Relaxed surfaces of LuCoC (P21/c)

Miller indices refer to the conventional cell with roughly a = 5.3 Å, b = 5.2 Å, c = 6.2 Å, beta = 118.5°. A slab's termination, or an adsorbate's site, needn't be the most stable one. Unless it was free, the lattice is the bulk crystal's, which may come from another functional.

A (100) slab (12 C, 12 Co and 12 Lu atoms), relaxed in PBEsol:
36
Lattice="5.2321 0 0 0 6.3982 0 0 0 27.2898" pbc="T T F"
Lu 4.842 2.671 7.613
Lu 3.006 5.87 7.613
C 1.588 1.429 8.317
C 1.028 4.628 8.317
Co 0.373 0.016 8.441
Co 2.243 3.215 8.441
Co 3.086 1.296 9.493
Co 4.762 4.495 9.493
C 3.607 3.069 9.872
C 4.241 6.268 9.872
Lu 0.461 1.852 10.509
Lu 2.155 5.051 10.509
Lu 3.076 1.973 12.173
Lu 4.772 5.172 12.173
C 0.977 0.771 12.849
C 1.639 3.97 12.849
Co 0.448 2.559 13.128
Co 2.168 5.758 13.128
Co 4.784 0.659 14.161
Co 3.064 3.858 14.161
C 4.255 2.448 14.441
C 3.593 5.647 14.441
Lu 2.156 1.246 15.117
Lu 0.46 4.445 15.117
Lu 4.772 1.366 16.781
Lu 3.077 4.566 16.781
C 1.625 0.149 17.418
C 0.991 3.348 17.418
Co 2.146 1.923 17.797
Co 0.47 5.122 17.797
Co 2.989 0.004 18.849
Co 4.859 3.203 18.849
C 3.644 1.79 18.973
C 4.204 4.989 18.973
Lu 0.39 0.548 19.677
Lu 2.226 3.747 19.677
